Relaxed structures from a DFT study of Pb at the Σ5 (210)[001] symmetric tilt grain boundary in fcc Al

They can include metastable forms and reference structures, such as a clean host or a free molecule. Learned potentials proposed many of the starting structures, and made any amorphous part.

A slab (Al159Pb), relaxed in r2SCAN with the first 25 atoms held:
160
Lattice="9.9866 4.4662 0 0 8.9323 0 0 0 40.95" pbc="T T F"
Al 3.992 1.818 18.054
Al 1.994 6.284 18.054
Al 5.989 6.284 18.054
Al 9.984 6.283 18.054
Al 7.986 10.75 18.054
Al 1.994 3.62 18.771
Al 5.989 3.62 18.771
Al 3.992 8.086 18.771
Al 7.986 8.086 18.771
Al 9.984 12.552 18.771
Al 1.994 0.985 20.053
Al 3.992 5.451 20.053
Al 7.986 5.451 20.053
Al 5.989 9.917 20.053
Al 9.984 9.917 20.053
Al 1.994 3.634 21.32
Al 5.989 3.634 21.32
Al 3.992 8.1 21.32
Al 7.986 8.1 21.32
Al 9.984 12.566 21.32
Al 3.992 1.835 22.014
Al 1.994 6.3 22.014
Al 5.989 6.3 22.014
Al 9.984 6.3 22.014
Al 7.986 10.767 22.014
Al -0.001 0.949 6.48
Al 1.998 5.415 6.48
Al 5.992 5.416 6.479
Al 3.994 9.881 6.481
Al 7.989 9.881 6.478
Al 2.001 2.742 7.156
Al 5.996 2.743 7.157
Al 0.003 7.208 7.158
Al 3.998 7.208 7.159
Al 7.993 7.209 7.155
Al -0.001 4.496 8.163
Al 3.995 4.497 8.164
Al 7.989 4.497 8.163
Al 1.996 8.963 8.163
Al 5.992 8.962 8.163
Al -0.001 1.829 9.059
Al 3.994 1.829 9.059
Al 1.997 6.295 9.059
Al 5.992 6.295 9.059
Al 7.989 10.761 9.058
Al 1.996 3.568 9.946
Al 5.991 3.568 9.945
Al 3.993 8.034 9.946
Al 7.987 8.034 9.946
Al 9.985 12.5 9.945
Al 0 5.35 10.844
Al 3.996 5.35 10.845
Al 7.99 5.35 10.844
Al 1.998 9.816 10.844
Al 5.993 9.816 10.844
Al 0.001 2.671 11.735
Al 3.997 2.671 11.735
Al 1.999 7.138 11.734
Al 5.992 7.138 11.735
Al 7.99 11.604 11.734
Al 1.997 4.463 12.633
Al 5.99 4.463 12.633
Al -0.001 8.929 12.632
Al 3.994 8.93 12.634
Al 7.988 8.93 12.633
Al 1.993 1.794 13.538
Al 3.99 6.261 13.538
Al 7.985 6.261 13.538
Al 5.988 10.727 13.538
Al 9.982 10.727 13.537
Al 3.991 3.595 14.439
Al 7.986 3.594 14.437
Al 1.994 8.061 14.437
Al 5.989 8.061 14.438
Al 9.984 8.062 14.437
Al 1.995 5.39 15.328
Al 5.989 5.389 15.328
Al 9.984 5.39 15.328
Al 3.992 9.855 15.328
Al 7.986 9.856 15.328
Al 1.995 2.698 16.188
Al 5.991 2.697 16.187
Al 3.993 7.163 16.187
Al 7.987 7.165 16.187
Al 9.984 11.63 16.186
Al 3.991 4.516 17.131
Al 7.986 4.515 17.13
Al 1.994 8.981 17.13
Al 5.989 8.982 17.129
Al 9.982 8.982 17.128
Al 3.992 4.534 22.957
Al 7.987 4.535 22.958
Al 1.994 9.001 22.957
Al 5.988 9 22.956
Al 9.983 9.001 22.959
Al 1.996 2.712 23.894
Al 5.991 2.714 23.895
Al 3.99 7.181 23.894
Al 7.985 7.178 23.893
Al 9.984 11.647 23.898
Al 1.989 5.411 24.755
Al 5.985 5.408 24.752
Al 9.98 5.41 24.759
Al 3.988 9.875 24.752
Al 7.984 9.877 24.755
Al 3.988 3.619 25.649
Al 5.989 8.086 25.65
Al 9.982 8.087 25.65
Al 7.985 3.619 25.653
Al 1.992 8.086 25.653
Al 1.994 1.82 26.546
Al 3.995 6.283 26.542
Al 7.99 6.285 26.546
Al 5.989 10.75 26.542
Al 9.986 10.747 26.55
Al 1.993 4.488 27.437
Al 5.989 4.493 27.43
Al 9.982 4.491 27.444
Al 3.987 8.959 27.431
Al 7.985 8.956 27.44
Al 3.988 2.696 28.336
Al 1.994 7.164 28.339
Al 5.991 7.163 28.337
Al 7.985 11.628 28.339
Al 9.983 7.167 28.354
Al 1.99 0.903 29.235
Al 3.991 5.364 29.229
Al 7.987 5.37 29.236
Al 5.985 9.83 29.228
Al 9.982 9.826 29.249
Al 1.99 3.584 30.145
Al 5.989 3.573 30.112
Al 3.988 8.04 30.112
Al 7.988 8.048 30.143
Al 9.982 12.508 30.136
Al 3.987 1.79 31.014
Al 1.981 6.252 31.019
Al 5.986 6.257 31.014
Al 9.979 6.265 31.033
Al 7.991 10.719 31.023
Al 3.987 4.518 31.906
Al 7.975 4.512 31.904
Al 1.996 8.979 31.904
Al 5.984 8.983 31.905
Al 9.976 8.972 31.998
Al 1.989 2.71 32.817
Al 5.965 2.741 32.78
Al 4.005 7.209 32.776
Al 7.979 7.178 32.82
Al 9.977 11.632 32.815
Al 5.976 5.441 33.801
Al 9.975 5.353 33.752
Al 2.066 5.47 33.764
Al 3.99 9.908 33.805
Al 7.902 9.933 33.766
Al 3.99 3.637 34.497
Al 7.955 3.634 34.492
Al 2.017 8.102 34.49
Al 5.978 8.104 34.495
Pb 0.001 3.611 34.988

A slab (Al160Pb), relaxed in r2SCAN with the first 25 atoms held:
161
Lattice="9.9866 4.4662 0 0 8.9323 0 0 0 40.95" pbc="T T F"
Al 3.992 1.818 18.054
Al 1.994 6.284 18.054
Al 5.989 6.284 18.054
Al 9.984 6.283 18.054
Al 7.986 10.75 18.054
Al 1.994 3.62 18.771
Al 5.989 3.62 18.771
Al 3.992 8.086 18.771
Al 7.986 8.086 18.771
Al 9.984 12.552 18.771
Al 1.994 0.985 20.053
Al 3.992 5.451 20.053
Al 7.986 5.451 20.053
Al 5.989 9.917 20.053
Al 9.984 9.917 20.053
Al 1.994 3.634 21.32
Al 5.989 3.634 21.32
Al 3.992 8.1 21.32
Al 7.986 8.1 21.32
Al 9.984 12.566 21.32
Al 3.992 1.835 22.014
Al 1.994 6.3 22.014
Al 5.989 6.3 22.014
Al 9.984 6.3 22.014
Al 7.986 10.767 22.014
Al 0 0.951 6.476
Al 1.997 5.415 6.477
Al 5.992 5.418 6.479
Al 3.994 9.882 6.479
Al 7.988 9.883 6.478
Al 2.001 2.743 7.155
Al 5.995 2.743 7.156
Al 0.004 7.21 7.155
Al 3.997 7.21 7.155
Al 7.994 7.21 7.155
Al 0 4.498 8.162
Al 3.994 4.498 8.162
Al 7.989 4.499 8.161
Al 1.996 8.964 8.161
Al 5.991 8.964 8.163
Al -0.001 1.83 9.057
Al 3.994 1.83 9.058
Al 1.997 6.296 9.056
Al 5.991 6.296 9.058
Al 7.988 10.764 9.057
Al 1.996 3.569 9.944
Al 5.991 3.569 9.946
Al 3.992 8.035 9.944
Al 7.988 8.035 9.944
Al 9.985 12.502 9.944
Al 0.001 5.351 10.843
Al 3.994 5.352 10.844
Al 7.99 5.352 10.843
Al 1.998 9.817 10.844
Al 5.993 9.817 10.843
Al 0 2.672 11.734
Al 3.996 2.672 11.734
Al 1.998 7.139 11.734
Al 5.993 7.14 11.734
Al 7.99 11.605 11.733
Al 1.996 4.463 12.633
Al 5.991 4.465 12.632
Al 3.994 8.93 12.632
Al 7.987 8.931 12.632
Al 9.985 13.396 12.632
Al 1.993 1.795 13.538
Al 3.991 6.261 13.536
Al 7.985 6.262 13.537
Al 5.988 10.727 13.538
Al 9.982 10.728 13.537
Al 3.991 3.595 14.437
Al 7.985 3.596 14.437
Al 1.994 8.061 14.436
Al 5.989 8.062 14.437
Al 9.983 8.061 14.437
Al 1.994 5.39 15.327
Al 5.989 5.39 15.327
Al 9.983 5.389 15.328
Al 3.992 9.856 15.327
Al 7.986 9.856 15.328
Al 1.995 2.698 16.188
Al 5.99 2.698 16.187
Al 3.994 7.164 16.186
Al 7.987 7.164 16.187
Al 9.985 11.63 16.186
Al 3.992 4.517 17.129
Al 7.986 4.516 17.131
Al 1.994 8.981 17.13
Al 5.989 8.982 17.13
Al 9.982 8.983 17.129
Al 3.993 4.532 22.958
Al 7.987 4.535 22.958
Al 1.994 9.001 22.958
Al 5.989 8.999 22.959
Al 9.983 9 22.957
Al 1.996 2.713 23.898
Al 5.991 2.713 23.894
Al 3.994 7.179 23.895
Al 7.986 7.178 23.893
Al 9.983 11.648 23.896
Al 1.993 5.411 24.752
Al 5.987 5.408 24.752
Al 9.978 5.41 24.758
Al 3.992 9.875 24.758
Al 7.982 9.874 24.752
Al 1.993 8.09 25.644
Al 9.981 8.087 25.65
Al 3.994 3.62 25.653
Al 7.983 3.618 25.655
Al 5.99 8.085 25.654
Al 1.996 1.82 26.545
Al 3.998 6.283 26.542
Al 7.987 6.285 26.547
Al 9.983 10.748 26.542
Al 5.994 10.751 26.549
Al 1.996 4.491 27.434
Al 5.994 4.486 27.438
Al 9.982 4.495 27.435
Al 3.993 8.962 27.434
Al 7.98 8.954 27.438
Al 3.996 2.695 28.35
Al 1.995 7.17 28.312
Al 5.988 7.162 28.344
Al 9.982 7.16 28.348
Al 7.987 11.628 28.345
Al 1.994 0.897 29.239
Al 4.005 5.36 29.226
Al 7.981 5.365 29.244
Al 5.992 9.83 29.243
Al 9.971 9.827 29.227
Al 1.995 3.57 30.12
Al 6.001 3.57 30.142
Al 3.994 8.043 30.128
Al 7.973 8.035 30.139
Al 9.982 12.51 30.128
Al 1.994 6.264 30.931
Al 9.97 6.244 31.034
Al 5.993 6.253 31.032
Al 3.998 10.711 31.033
Al 7.977 10.721 31.035
Al 4.01 4.489 31.907
Al 7.969 4.509 31.936
Al 1.99 8.954 31.933
Al 6.002 8.972 31.933
Al 9.956 8.955 31.906
Al 1.989 2.676 32.765
Al 4.006 7.195 32.775
Al 9.962 11.659 32.778
Al 5.963 2.703 32.87
Al 8.004 7.171 32.867
Al 1.99 5.427 33.496
Al 0.032 0.935 33.835
Al 5.988 5.419 33.814
Al 3.945 9.869 33.838
Al 7.975 9.883 33.815
Al 7.996 3.621 34.514
Al 0.086 3.651 34.544
Al 3.895 3.655 34.546
Al 5.973 8.089 34.509
Al 1.994 7.965 34.574
Pb 1.992 5.182 36.278
